Relaxed point defects in CuSCa2AlO3 (P4/nmm)

Each is one defect in a periodic cell, named by the atoms that it adds and removes. Nearby atoms may have rearranged, and its site needn't be the most stable one. Unless it was free, the lattice is the bulk crystal's, which may come from another functional.

Cu in place of one S atom (Al16Ca32Cu17O48S15, charge -2, atomic moments summing to 0.5 μB), relaxed in r2SCAN:
128
Lattice="7.3698 7.3698 0 -7.3698 7.3698 0 0 0 15.0534" pbc="T T T"
Cu 0.915 6.415 0.023
Cu 0.92 10.159 0.025
Cu -0.839 0.912 0.076
Cu -4.698 8.291 0.078
S 0.92 4.518 1.457
S -2.76 4.605 1.477
S -2.706 8.292 1.486
S 0.921 8.289 1.483
S 4.548 8.288 1.487
S -2.764 11.974 1.479
S 0.923 12.06 1.453
Cu 0.917 0.917 1.768
Ca -0.913 2.715 2.91
Ca -0.932 6.433 2.875
Ca 2.775 6.432 2.875
Ca -4.614 6.497 2.91
Ca 6.457 6.495 2.911
Ca -4.614 10.085 2.909
Ca 2.774 10.15 2.875
Ca -0.93 10.15 2.875
O 0.922 6.452 4.346
O 0.922 10.132 4.346
O -4.602 4.601 4.399
O -0.924 4.612 4.401
O 2.767 4.611 4.4
O -2.746 6.448 4.407
O 4.589 6.447 4.407
O -0.908 8.291 4.363
O 2.752 8.292 4.362
O -2.745 10.136 4.405
O 4.589 10.136 4.405
O -0.924 11.971 4.402
Al 0.922 0.921 4.531
O 0.921 2.817 4.511
O -4.54 8.292 4.524
O 6.384 8.291 4.524
O 0.923 13.766 4.512
Al -2.763 4.607 4.735
Al 0.922 4.63 4.737
Al 4.606 4.606 4.735
Al -2.725 8.292 4.748
Al 0.922 8.291 4.689
Al 4.569 8.292 4.748
Al 0.922 11.953 4.738
Ca -0.878 2.722 6.24
Ca 2.722 2.721 6.24
Ca -4.647 6.494 6.24
Ca 6.492 6.493 6.24
Ca -0.914 6.449 6.279
Ca 2.759 6.449 6.279
Ca -0.918 10.133 6.279
Ca 2.764 10.134 6.279
O 0.922 0.925 6.469
O -2.763 4.61 6.526
O 4.606 4.608 6.526
O 0.922 4.708 6.53
O -2.653 8.29 6.539
O 0.923 8.295 6.485
O 4.498 8.29 6.539
O 0.923 11.871 6.531
O 2.744 2.749 8.535
O -0.899 2.751 8.535
O -4.62 6.465 8.535
O -0.9 6.465 8.545
O 2.744 6.468 8.545
O -0.894 10.117 8.545
O 2.741 10.116 8.546
O -0.905 13.831 8.534
Ca -6.448 8.289 8.748
Ca -2.763 4.603 8.78
Ca 0.922 4.615 8.784
Ca -2.756 8.295 8.787
Ca 0.922 8.29 8.758
Ca 4.599 8.294 8.787
Ca -2.763 11.973 8.78
Ca 0.922 11.974 8.783
Al -0.915 2.756 10.333
Al 2.758 2.757 10.333
Al -4.612 6.456 10.333
Al -0.915 6.451 10.334
Al 2.759 6.452 10.333
Al 6.456 6.455 10.333
Al -0.915 10.13 10.334
Al 2.759 10.131 10.334
O -0.92 4.608 10.634
O 2.762 4.608 10.633
O -2.759 6.449 10.626
O 4.603 6.449 10.626
O -2.759 10.133 10.628
O 4.602 10.132 10.629
O -0.92 11.974 10.634
O 2.763 11.974 10.633
O 0.922 2.763 10.664
O -6.448 6.449 10.666
O 0.922 6.449 10.672
O -4.603 8.291 10.661
O -0.918 8.291 10.671
O 2.762 8.291 10.672
O 6.447 8.291 10.66
O 0.922 10.134 10.67
Ca 0.922 0.921 12.226
Ca -2.763 4.606 12.151
Ca 0.921 4.594 12.168
Ca 4.606 4.606 12.15
Ca -2.77 8.291 12.166
Ca 0.922 8.291 12.173
Ca 4.612 8.289 12.167
Ca 0.921 11.986 12.169
S -0.966 2.785 13.467
S -4.562 6.424 13.467
S -0.912 6.443 13.531
S 2.751 6.443 13.534
S 6.404 6.42 13.467
S -0.911 10.137 13.533
S 2.753 10.139 13.535
S -4.563 10.159 13.466
Cu 0.915 2.602 15.045
Cu -4.604 4.644 15.036
Cu -0.914 4.569 15.031
Cu 2.753 4.567 15.038
Cu -2.788 6.477 15.023
Cu 4.628 6.466 15.024
Cu -6.446 6.606 15.044
Cu -0.91 8.288 15.029
Cu 2.754 8.29 15.03
Cu -2.79 10.106 15.024
Cu 4.63 10.101 15.024
Cu -0.917 12.006 15.035

Cu in place of one S atom (Al16Ca32Cu17O48S15, charge -4, atomic moments summing to 0.6 μB), loosely relaxed in r2SCAN:
128
Lattice="7.3698 7.3698 0 -7.3698 7.3698 0 0 0 15.0534" pbc="T T T"
Cu 0.914 2.607 0.211
Cu -6.449 6.607 0.204
Cu -0.866 0.919 0.311
Cu -4.669 8.297 0.291
S -2.763 4.608 1.455
S 4.605 4.607 1.453
S 0.918 4.663 1.513
S -2.606 8.29 1.523
S 0.923 8.29 1.501
S 4.448 8.294 1.521
S 0.924 11.915 1.51
Cu -6.447 8.287 1.851
Ca -0.9 2.716 2.881
Ca -0.924 6.438 2.869
Ca 2.767 6.437 2.868
Ca -4.626 6.495 2.881
Ca 6.469 6.493 2.881
Ca -4.624 10.088 2.88
Ca -0.924 10.144 2.868
Ca 2.767 10.144 2.869
O -0.925 4.615 4.414
O 2.768 4.614 4.415
O -2.747 6.446 4.412
O 4.59 6.445 4.411
O 0.922 6.457 4.373
O -0.907 8.291 4.392
O 2.751 8.291 4.391
O -2.745 10.137 4.413
O 0.922 10.125 4.372
O 4.591 10.136 4.413
O -0.925 11.968 4.414
O 2.769 11.967 4.414
Al 0.923 0.921 4.491
O 0.921 2.824 4.535
O -4.538 8.292 4.543
O 6.382 8.29 4.542
O 0.922 13.758 4.538
Al -2.763 4.606 4.74
Al 0.922 4.633 4.741
Al 4.607 4.606 4.74
Al -2.728 8.291 4.746
Al 0.922 8.291 4.7
Al 4.572 8.29 4.746
Al 0.922 11.949 4.741
Ca -0.862 2.71 6.231
Ca 2.706 2.708 6.232
Ca -4.657 6.506 6.232
Ca 6.501 6.502 6.232
Ca -0.918 6.448 6.268
Ca 2.763 6.449 6.268
Ca -0.915 10.134 6.268
Ca 2.76 10.133 6.268
O 0.92 0.92 6.47
O -2.763 4.606 6.532
O 4.606 4.604 6.532
O 0.922 4.718 6.536
O -2.656 8.292 6.541
O 0.923 8.292 6.492
O 4.502 8.292 6.54
O 0.923 11.866 6.536
O -0.898 2.745 8.53
O 2.742 2.745 8.531
O -4.63 6.468 8.53
O -0.881 6.486 8.527
O 2.725 6.485 8.528
O -0.882 10.097 8.527
O 2.729 10.097 8.528
O -0.896 13.835 8.531
Ca 0.924 8.294 8.744
Ca 0.922 0.924 8.759
Ca -2.761 4.609 8.781
Ca 0.92 4.595 8.781
Ca 4.608 4.608 8.781
Ca -2.772 8.289 8.785
Ca 4.613 8.288 8.786
Ca 0.921 11.982 8.781
Al -0.913 2.756 10.339
Al 2.755 2.756 10.34
Al -4.614 6.455 10.339
Al -0.912 6.456 10.314
Al 2.755 6.456 10.314
Al -0.912 10.125 10.314
Al 2.755 10.125 10.315
Al -0.913 13.824 10.34
O 0.921 2.763 10.65
O -0.918 4.617 10.591
O 2.761 4.616 10.591
O -6.448 6.447 10.649
O -2.753 6.449 10.587
O 4.596 6.448 10.587
O -4.604 8.29 10.646
O 6.446 8.29 10.645
O -2.753 10.132 10.584
O 4.596 10.132 10.585
O -0.918 11.964 10.592
O 2.761 11.965 10.591
O 0.922 6.452 10.663
O -0.919 8.29 10.664
O 2.763 8.29 10.665
O 0.922 10.128 10.664
Ca -2.763 4.606 12.131
Ca -2.763 11.974 12.13
Ca 0.921 4.589 12.165
Ca -2.779 8.291 12.166
Ca 0.921 8.29 12.172
Ca 4.622 8.29 12.167
Ca 0.921 11.991 12.166
Ca 0.921 0.92 12.301
S -0.981 2.814 13.364
S -4.546 6.399 13.369
S 6.391 6.398 13.366
S -4.546 10.181 13.365
S -0.918 6.442 13.523
S 2.757 6.442 13.525
S -0.918 10.136 13.524
S 2.76 10.14 13.522
Cu -2.702 2.726 15.008
Cu -0.881 4.504 15.031
Cu 2.714 4.502 15.033
Cu -4.647 4.706 15.034
Cu 0.913 6.431 15.03
Cu -2.823 6.496 15.012
Cu 4.669 6.49 15.008
Cu -0.906 8.289 15.009
Cu 2.752 8.292 15.005
Cu -2.826 10.092 15.01
Cu 0.924 10.146 15.029
Cu -0.877 12.07 15.031

Cu in place of one Ca atom (Al16Ca31Cu17O48S16, charge -1), loosely relaxed in r2SCAN:
128
Lattice="7.3698 7.3698 0 -7.3698 7.3698 0 0 0 15.0534" pbc="T T T"
Cu -4.61 8.293 -0.001
Cu -0.929 8.284 0.02
Cu 2.768 8.291 0.018
Cu 6.448 8.282 0.008
S 0.921 0.923 1.514
S -2.76 4.609 1.514
S 0.919 4.602 1.506
S 4.604 4.607 1.513
S -2.766 8.289 1.509
S 0.919 8.29 1.51
S 4.607 8.291 1.509
S 0.923 11.976 1.502
Ca -0.92 2.76 2.884
Ca 2.761 2.76 2.883
Ca -0.92 6.449 2.884
Ca 2.761 6.448 2.884
Ca -4.611 6.452 2.884
Ca 6.452 6.451 2.883
Ca -0.922 10.133 2.884
Ca 2.763 10.133 2.883
O 0.921 2.763 4.397
O -0.921 4.607 4.389
O 2.762 4.606 4.389
O -2.763 6.449 4.386
O 0.92 6.45 4.396
O 4.605 6.449 4.387
O -4.607 8.292 4.399
O -0.92 8.291 4.394
O 2.761 8.291 4.393
O 6.448 8.29 4.4
O -2.763 10.133 4.392
O 0.921 10.132 4.389
O 4.603 10.133 4.392
O -0.922 11.975 4.39
O 2.762 11.974 4.39
O 0.92 13.817 4.401
Al 0.92 0.921 4.732
Al -2.764 4.607 4.714
Al 0.92 4.606 4.72
Al 4.605 4.606 4.714
Al -2.763 8.29 4.72
Al 0.921 8.292 4.722
Al 4.604 8.29 4.719
Al 0.92 11.973 4.72
Ca -0.919 2.769 6.278
Ca 2.76 2.766 6.28
Ca -4.596 6.447 6.279
Ca -0.93 6.446 6.286
Ca 2.771 6.448 6.286
Ca 6.438 6.443 6.28
Ca -0.915 10.134 6.286
Ca 2.757 10.131 6.287
O -2.766 4.601 6.506
O 0.921 4.62 6.513
O -6.45 8.286 6.527
O -2.756 8.297 6.513
O 0.92 8.285 6.517
O 4.598 8.297 6.511
O -2.764 11.97 6.506
O 0.921 11.972 6.513
O -0.963 2.816 8.528
O 2.805 2.812 8.531
O -4.557 6.401 8.529
O 6.398 6.397 8.531
O -0.921 6.45 8.559
O 2.763 6.451 8.558
O -0.912 10.13 8.559
O 2.754 10.129 8.559
Ca -2.765 4.604 8.788
Ca 0.92 4.605 8.793
Ca -6.446 8.29 8.845
Ca -2.766 8.293 8.793
Ca 0.921 8.288 8.796
Ca 4.604 8.293 8.791
Ca -2.764 11.973 8.789
Ca 0.922 11.981 8.793
Al -0.918 2.76 10.327
Al -4.611 6.452 10.328
Al 6.451 6.451 10.331
Al -4.609 10.129 10.33
Al -0.923 6.446 10.357
Al 2.762 6.445 10.357
Al -0.923 10.135 10.357
Al 2.765 10.136 10.358
O 0.921 2.767 10.582
O -4.589 8.29 10.573
O 6.427 8.291 10.566
O 0.92 13.812 10.578
O -2.763 2.767 10.681
O -4.608 4.607 10.681
O -0.92 4.604 10.681
O 2.76 4.604 10.68
O -2.765 6.444 10.677
O 0.919 6.448 10.678
O 4.604 6.445 10.677
O -0.924 8.29 10.676
O 2.767 8.291 10.677
O -2.763 10.136 10.681
O 0.921 10.133 10.676
O -0.92 11.976 10.68
Cu 0.915 0.92 12.018
Ca -2.765 4.609 12.178
Ca 0.921 4.553 12.166
Ca 4.606 4.608 12.176
Ca -2.814 8.289 12.165
Ca 0.921 8.29 12.178
Ca 4.657 8.287 12.166
Ca 0.92 12.029 12.166
S -0.915 2.749 13.538
S -0.92 6.45 13.55
S -4.615 6.462 13.537
S 6.458 6.461 13.538
S -4.616 10.12 13.535
S 2.759 6.45 13.557
S -0.923 10.128 13.555
S 2.764 10.131 13.553
Cu 0.917 2.738 15.008
Cu -2.754 2.776 15.023
Cu -4.597 4.622 15.045
Cu -0.921 4.594 15.044
Cu 2.757 4.582 15.048
Cu -2.769 6.44 15.02
Cu 0.914 6.44 15.035
Cu 4.612 6.436 15.02
Cu -6.447 6.47 15.012
Cu -2.776 10.141 15.022
Cu 0.922 10.137 15.037
Cu -0.925 11.99 15.044

Cu in place of one Al atom (Al15Ca32Cu17O48S16, charge -2), loosely relaxed in r2SCAN:
128
Lattice="7.3698 7.3698 0 -7.3698 7.3698 0 0 0 15.0534" pbc="T T T"
Cu -4.598 4.606 0.012
Cu -0.924 4.606 0.007
Cu 2.769 4.598 0.011
Cu -0.925 11.98 0.007
S 0.921 0.921 1.44
S -2.76 4.606 1.486
S 0.922 4.614 1.466
S -2.754 8.292 1.46
S 0.923 8.291 1.472
S 4.6 8.292 1.459
S -2.762 11.975 1.485
S 0.923 11.966 1.465
Ca -0.936 6.434 2.888
Ca 2.781 6.433 2.888
Ca -0.936 10.148 2.888
Ca 2.78 10.149 2.889
Ca -0.886 2.728 2.965
Ca -4.638 6.483 2.965
Ca -4.64 10.097 2.966
Ca -0.886 13.851 2.965
O 0.923 6.467 4.349
O -0.9 8.289 4.35
O 0.921 2.942 4.353
O -0.939 4.641 4.418
O 2.783 4.638 4.419
O -2.729 6.429 4.417
O 4.571 6.429 4.417
O -4.425 8.291 4.356
O 2.745 8.292 4.351
O 6.27 8.289 4.354
O -2.726 10.15 4.418
O 0.921 10.112 4.351
O 4.573 10.149 4.417
O -0.938 11.941 4.418
O 2.783 11.94 4.416
O 0.924 13.637 4.351
Cu -6.447 8.285 4.625
Al 0.922 4.672 4.733
Al -2.695 8.29 4.733
Al 0.922 8.289 4.707
Al 4.54 8.289 4.733
Al 0.922 11.907 4.732
Al -2.763 4.604 4.758
Al -2.763 11.974 4.758
Ca -0.813 2.655 6.214
Ca 2.656 2.655 6.214
Ca -4.708 6.551 6.213
Ca 6.552 6.551 6.213
Ca -0.945 6.419 6.288
Ca 2.789 6.419 6.288
Ca -0.948 10.161 6.289
Ca 2.795 10.163 6.287
O -2.765 4.611 6.542
O 4.611 4.611 6.542
O 0.921 4.685 6.531
O -2.677 8.287 6.531
O 0.924 8.294 6.497
O 4.522 8.287 6.531
O 0.923 11.892 6.529
O 0.921 0.924 6.686
O -0.938 2.773 8.544
O -4.6 6.436 8.544
O -4.588 10.146 8.543
O -0.925 13.808 8.544
O 2.757 6.448 8.56
O -0.912 6.452 8.56
O -0.918 10.125 8.56
O 2.764 10.128 8.559
Ca 0.926 0.925 8.839
Ca -2.761 4.609 8.759
Ca 0.919 4.595 8.769
Ca -2.771 8.286 8.77
Ca 0.926 8.293 8.758
Ca 4.609 8.286 8.771
Ca -2.758 11.978 8.76
Ca 0.919 11.974 8.769
Al -0.924 2.767 10.331
Al -4.6 6.443 10.331
Al -0.92 6.447 10.346
Al 2.765 6.448 10.346
Al -4.601 10.136 10.331
Al -0.919 10.132 10.346
Al 2.764 10.131 10.345
Al -0.925 13.812 10.332
O -0.919 0.92 10.665
O 0.922 2.762 10.668
O -0.92 4.605 10.671
O 2.764 4.605 10.668
O -6.447 6.448 10.664
O -2.761 6.448 10.67
O 0.922 6.446 10.668
O 4.606 6.447 10.67
O -4.605 8.29 10.669
O -0.92 8.289 10.667
O 2.765 8.289 10.671
O -2.761 10.131 10.667
O 0.923 10.132 10.672
O 4.606 10.132 10.668
O -0.918 11.973 10.671
O 2.764 11.973 10.667
Ca -2.763 4.605 12.161
Ca 0.922 4.603 12.164
Ca -6.447 8.289 12.174
Ca -2.764 8.289 12.164
Ca 0.922 8.288 12.163
Ca 4.609 8.29 12.163
Ca -2.762 11.974 12.161
Ca 0.923 11.977 12.164
S -0.926 2.77 13.519
S 2.769 2.769 13.517
S -4.602 6.439 13.52
S -0.92 6.447 13.521
S 2.764 6.445 13.523
S -0.921 10.133 13.522
S 2.765 10.136 13.521
S -0.924 13.809 13.516
Cu -2.763 2.77 15.028
Cu 0.922 2.762 15.021
Cu -2.762 6.444 15.03
Cu 0.919 6.448 15.025
Cu 4.609 6.443 15.029
Cu -4.605 8.292 15.039
Cu 2.761 8.293 15.047
Cu 6.448 8.285 15.04
Cu -2.765 10.139 15.028
Cu 0.924 10.134 15.024
Cu 0.919 13.819 15.022
Cu -0.915 8.288 15.05

Al in place of one O atom (Al17Ca32Cu16O47S16, charge +1, atomic moments summing to 0.8 μB), relaxed in r2SCAN:
128
Lattice="7.3698 7.3698 0 -7.3698 7.3698 0 0 0 15.0534" pbc="T T T"
Cu 0.923 2.759 0.037
Cu -6.451 6.457 0.039
Cu -4.597 8.293 0.032
Cu -0.896 8.297 -0.001
Cu 2.775 8.29 0.03
Cu 6.446 8.285 0.02
S -2.743 4.585 1.477
S 0.933 4.638 1.472
S -2.731 8.292 1.459
S 0.942 8.292 1.507
S 4.652 8.289 1.549
S 0.933 11.946 1.476
S -2.741 11.996 1.482
S 0.89 0.922 1.599
Ca -0.937 2.85 2.829
Ca -4.511 6.37 2.774
Ca -4.511 10.215 2.774
Ca -0.938 13.734 2.831
Ca -0.9 6.461 2.857
Ca 2.788 6.486 2.885
Ca -0.899 10.122 2.858
Ca 2.789 10.097 2.885
O 0.97 2.786 4.141
O -6.4 6.428 4.141
O -4.507 8.292 4.12
Al -6.283 8.292 4.175
O -2.689 2.725 4.408
O -0.922 4.615 4.376
O 2.789 4.641 4.36
O -2.747 6.441 4.354
O 0.925 6.457 4.352
O 4.68 6.488 4.409
O -0.917 8.291 4.369
O 2.77 8.292 4.39
O -2.747 10.142 4.353
O 0.926 10.127 4.353
O 2.789 11.942 4.359
O -0.921 11.969 4.377
Al -2.756 8.292 4.648
Al -2.772 4.624 4.678
Al 0.94 4.609 4.653
Al 0.929 8.292 4.684
Al -2.773 11.959 4.678
Al 0.941 11.976 4.652
Al 4.608 8.292 4.836
O -0.722 0.922 4.921
Ca -1.093 3.119 6.344
Ca -4.538 6.382 6.281
Ca -0.912 6.504 6.256
Ca 2.709 6.47 6.302
Ca -0.915 10.08 6.255
Ca 2.71 10.112 6.301
Ca -4.536 10.201 6.281
Ca -1.093 13.464 6.345
Al 0.433 0.92 6.474
O 0.912 4.621 6.455
O -2.809 4.674 6.488
O -2.802 8.292 6.454
O 0.89 8.294 6.493
O -2.81 11.909 6.488
O 0.913 11.961 6.455
O 4.396 8.291 6.586
O -1.064 2.962 8.592
O -0.934 6.447 8.552
O 2.739 6.386 8.563
O -4.58 6.464 8.579
O -4.583 10.121 8.579
O -0.929 10.135 8.552
O 2.737 10.194 8.563
O -1.066 13.621 8.593
Ca -2.804 4.64 8.815
Ca 0.903 4.601 8.77
Ca 4.566 4.571 8.816
Ca -2.781 8.294 8.77
Ca 0.908 8.29 8.807
Ca 4.611 8.291 8.804
Ca 0.902 11.985 8.769
Ca -6.396 8.291 9.119
Al -0.972 2.813 10.366
Al 2.771 2.778 10.379
Al -4.599 6.435 10.378
Al 2.749 6.436 10.355
Al 6.398 6.399 10.366
Al -0.928 6.452 10.358
Al -0.928 10.13 10.358
Al 2.749 10.145 10.354
O 2.756 8.291 10.634
O 6.422 8.291 10.606
O 0.894 2.765 10.668
O -4.618 4.619 10.707
O -0.937 4.632 10.75
O 2.751 4.593 10.708
O 0.915 6.45 10.677
O 4.578 6.437 10.733
O -2.772 6.46 10.69
O -4.628 8.291 10.73
O -0.921 8.291 10.671
O -2.771 10.122 10.69
O 0.916 10.133 10.676
O 4.577 10.145 10.733
O -0.937 11.95 10.75
O 0.894 13.817 10.667
Ca 0.895 0.921 12.233
Ca -2.775 4.616 12.203
Ca 0.91 4.617 12.183
Ca 4.595 4.595 12.203
Ca -2.757 8.291 12.182
Ca 0.921 8.291 12.166
Ca 4.586 8.291 12.169
Ca 0.912 11.965 12.181
S -0.916 6.457 13.547
S -0.916 10.127 13.545
S -0.91 2.745 13.57
S 2.743 2.752 13.582
S -4.63 6.46 13.583
S 2.768 6.464 13.556
S 6.46 6.464 13.566
S 2.767 10.117 13.555
Cu -0.914 4.611 15.026
Cu 2.782 4.62 15.033
Cu -2.749 6.442 15.017
Cu 0.929 6.465 15.027
Cu 4.606 6.464 15.026
Cu -2.746 10.148 15.018
Cu 0.93 10.124 15.028
Cu 4.601 10.11 15.026
Cu -0.91 11.972 15.027
Cu 2.774 11.964 15.032

Al in place of one O atom (Al17Ca32Cu16O47S16, charge +3), loosely relaxed in r2SCAN:
128
Lattice="7.3698 7.3698 0 -7.3698 7.3698 0 0 0 15.0534" pbc="T T T"
Cu 2.768 4.606 0.029
Cu 2.762 11.97 0.028
S -2.751 4.6 1.504
S 0.907 4.615 1.501
S -6.441 8.291 1.487
S -2.772 8.293 1.485
S 0.894 8.291 1.476
S 4.633 8.292 1.474
S -2.749 11.985 1.505
S 0.906 11.968 1.502
Ca -0.865 2.738 2.85
Ca 2.763 2.796 2.799
Ca -4.606 6.417 2.798
Ca -0.978 6.476 2.85
Ca 2.763 6.501 2.825
Ca -0.976 10.108 2.849
Ca 2.763 10.082 2.825
Ca -0.865 13.846 2.85
O -2.699 2.716 4.322
O 0.857 6.497 4.323
O 4.67 6.497 4.323
O 0.857 10.085 4.323
O 1.017 2.795 4.432
O -0.921 4.606 4.36
O 2.764 4.73 4.354
O -6.352 6.418 4.432
O -2.859 6.418 4.433
O 2.764 8.291 4.404
O -2.859 10.164 4.432
O 2.764 11.852 4.354
O -0.921 11.977 4.36
O -0.8 0.922 4.539
O -1.043 8.291 4.537
Al -2.743 4.532 4.638
Al 0.9 4.68 4.637
Al 4.627 4.68 4.637
Al 0.901 11.902 4.638
Al -6.309 8.292 4.705
Al -2.904 8.291 4.705
Al 0.881 8.291 4.695
Al 4.646 8.292 4.696
Ca 2.764 3.207 6.091
Ca -4.607 6.006 6.091
Ca -0.961 2.799 6.232
Ca -0.881 6.413 6.232
Ca 6.41 6.413 6.232
Ca 2.764 6.548 6.239
Ca 2.764 10.033 6.239
Ca -0.882 10.166 6.231
O -2.769 4.537 6.468
O 0.925 4.674 6.468
O 4.602 4.675 6.467
O 0.919 8.291 6.493
O 4.609 8.291 6.494
O 0.927 11.906 6.468
O -6.113 8.292 6.581
O -3.095 8.29 6.582
Al -4.605 8.291 7.478
O -4.604 6.811 8.436
O -4.607 9.769 8.436
O -0.969 2.75 8.548
O -0.871 6.46 8.548
O 2.766 6.479 8.51
O 6.397 6.462 8.548
O -0.868 10.118 8.548
O 2.761 10.103 8.512
Ca -2.704 4.535 8.786
Ca 0.863 4.674 8.786
Ca 4.667 4.672 8.785
Ca 1.001 8.288 8.771
Ca 4.529 8.294 8.772
Ca 0.863 11.908 8.786
Ca 0.543 0.919 8.963
Ca -2.382 8.291 8.962
Al 2.764 6.429 10.307
Al -4.606 6.532 10.292
Al -4.605 10.05 10.293
Al 2.764 10.153 10.308
Al -0.972 2.784 10.378
Al -0.869 6.427 10.378
Al 6.399 6.428 10.378
Al -0.87 10.153 10.378
O 2.764 4.52 10.456
O -4.606 4.691 10.457
O 0.9 2.723 10.578
O -6.47 6.489 10.579
O -2.742 6.488 10.578
O 2.763 8.29 10.627
O -2.741 10.092 10.579
O -2.798 2.809 10.676
O -0.921 4.606 10.655
O 0.957 6.402 10.675
O 4.572 6.403 10.673
O -0.843 8.29 10.681
O 6.371 8.291 10.68
O 0.956 10.179 10.675
O -0.921 11.975 10.654
O -4.606 8.291 10.766
Ca 0.912 0.921 12.215
Ca -2.787 4.644 12.163
Ca 0.945 4.569 12.164
Ca -2.755 8.29 12.215
Ca 0.964 8.29 12.186
Ca 4.563 8.291 12.186
Ca -2.788 11.939 12.162
Ca 0.945 12.013 12.164
S -0.924 2.774 13.51
S 2.763 2.773 13.539
S -4.608 6.44 13.541
S -0.921 6.439 13.509
S 2.763 6.424 13.535
S -0.919 10.143 13.51
S 2.763 10.158 13.531
S -0.925 13.809 13.509
Cu -0.905 0.924 15.018
Cu -2.764 2.765 15.022
Cu 0.915 2.773 15.025
Cu -0.924 4.609 15.038
Cu -2.76 6.438 15.025
Cu 0.916 6.453 15.022
Cu 4.609 6.451 15.022
Cu -4.61 8.294 15.044
Cu -0.938 8.285 15.018
Cu 2.761 8.294 15.039
Cu -2.756 10.148 15.025
Cu 0.918 10.129 15.021
Cu -0.923 11.979 15.037
Cu 0.909 13.809 15.025

Al in place of one O atom (Al17Ca32Cu16O47S16, charge +5), loosely relaxed in r2SCAN:
128
Lattice="7.3698 7.3698 0 -7.3698 7.3698 0 0 0 15.0534" pbc="T T T"
Cu 2.769 4.603 0
Cu 2.761 8.294 0.001
Cu 2.766 11.969 0.002
S -2.742 4.596 1.511
S 0.903 4.616 1.507
S -6.428 8.291 1.518
S -2.784 8.291 1.519
S 0.893 8.291 1.492
S 4.634 8.291 1.487
S -2.742 11.985 1.51
S 0.902 11.967 1.509
Ca 2.764 2.862 2.649
Ca -4.605 6.351 2.65
Ca -0.919 2.741 2.801
Ca -0.921 6.47 2.802
Ca 2.764 6.492 2.812
Ca 6.45 6.471 2.802
Ca -0.922 10.113 2.802
Ca 2.764 10.09 2.812
O -0.92 4.605 4.329
O 2.764 4.648 4.316
O 2.764 11.933 4.313
O -0.919 11.978 4.329
O 1.114 2.629 4.363
O -2.738 2.744 4.355
O 0.897 6.469 4.355
O 4.63 6.469 4.355
O -6.257 6.584 4.363
O -2.951 6.583 4.361
O 2.765 8.291 4.362
O -2.951 10.001 4.36
O 0.897 10.113 4.355
Al -2.759 4.568 4.603
Al 0.918 4.645 4.603
Al 4.611 4.645 4.602
O -0.901 8.292 4.609
O 6.429 8.291 4.598
Al 0.919 11.937 4.604
Al 0.953 8.291 4.714
Al 4.577 8.291 4.712
Al 0.774 0.922 4.789
Al -2.617 8.292 4.787
Ca 2.767 3.185 6.111
Ca -4.604 6.023 6.109
Ca -1.087 2.861 6.286
Ca -0.75 6.348 6.284
Ca 6.281 6.351 6.286
Ca 2.764 6.542 6.258
Ca 2.766 10.043 6.258
Ca -0.752 10.234 6.285
O -2.745 4.628 6.434
O 0.908 4.584 6.433
O -2.748 11.956 6.432
O 0.905 11.997 6.435
O -6.042 8.291 6.517
O -3.191 8.291 6.508
O 1.007 8.293 6.515
O 4.527 8.291 6.514
Al -4.613 8.293 7.523
O -4.607 6.809 8.445
O -4.609 9.775 8.448
O 2.766 6.412 8.513
O -0.842 6.467 8.548
O -0.839 10.114 8.549
O 2.766 10.169 8.514
O -1.003 2.747 8.55
O 6.367 6.465 8.55
Ca -2.72 4.573 8.816
Ca 0.876 4.638 8.815
Ca 1.019 8.291 8.802
Ca 4.509 8.291 8.803
Ca 0.878 11.945 8.816
Ca -2.72 12.008 8.816
Ca 0.512 0.922 8.972
Ca -2.362 8.292 8.971
Al 2.763 6.412 10.315
Al -4.607 6.544 10.313
Al -4.607 10.039 10.315
Al 2.764 10.17 10.316
Al -0.988 2.787 10.386
Al -0.857 6.426 10.384
Al 6.382 6.425 10.386
Al -0.857 10.156 10.384
O 2.762 4.503 10.485
O -4.608 4.71 10.486
O 0.889 2.716 10.567
O -6.481 6.497 10.566
O -2.733 6.496 10.564
O 2.764 8.291 10.595
O -2.733 10.086 10.564
O -2.807 2.819 10.693
O -0.921 4.607 10.656
O 0.963 6.395 10.69
O 4.563 6.394 10.692
O -0.83 8.291 10.679
O 6.355 8.291 10.681
O 0.963 10.186 10.69
O -0.922 11.975 10.656
O -4.607 8.291 10.793
Ca 0.899 0.922 12.216
Ca 0.942 4.564 12.172
Ca -2.786 4.65 12.172
Ca -2.742 8.291 12.214
Ca 0.971 8.29 12.187
Ca 4.555 8.291 12.188
Ca -2.787 11.932 12.171
Ca 0.942 12.019 12.172
S -0.922 2.771 13.532
S -0.922 6.442 13.53
S -0.92 10.14 13.529
S 2.763 10.152 13.547
S -0.923 13.811 13.528
S 2.764 2.771 13.554
S -4.607 6.439 13.558
S 2.763 6.429 13.551
Cu 0.909 2.756 15.022
Cu -0.922 4.607 15.026
Cu 4.603 6.45 15.015
Cu -2.748 6.454 15.024
Cu 0.923 6.456 15.016
Cu -4.608 8.292 15.007
Cu -0.915 8.289 15.017
Cu 6.447 8.287 15.016
Cu -2.744 10.127 15.022
Cu 0.925 10.129 15.015
Cu 4.599 10.131 15.016
Cu -0.923 11.977 15.025
Cu 0.903 13.823 15.023
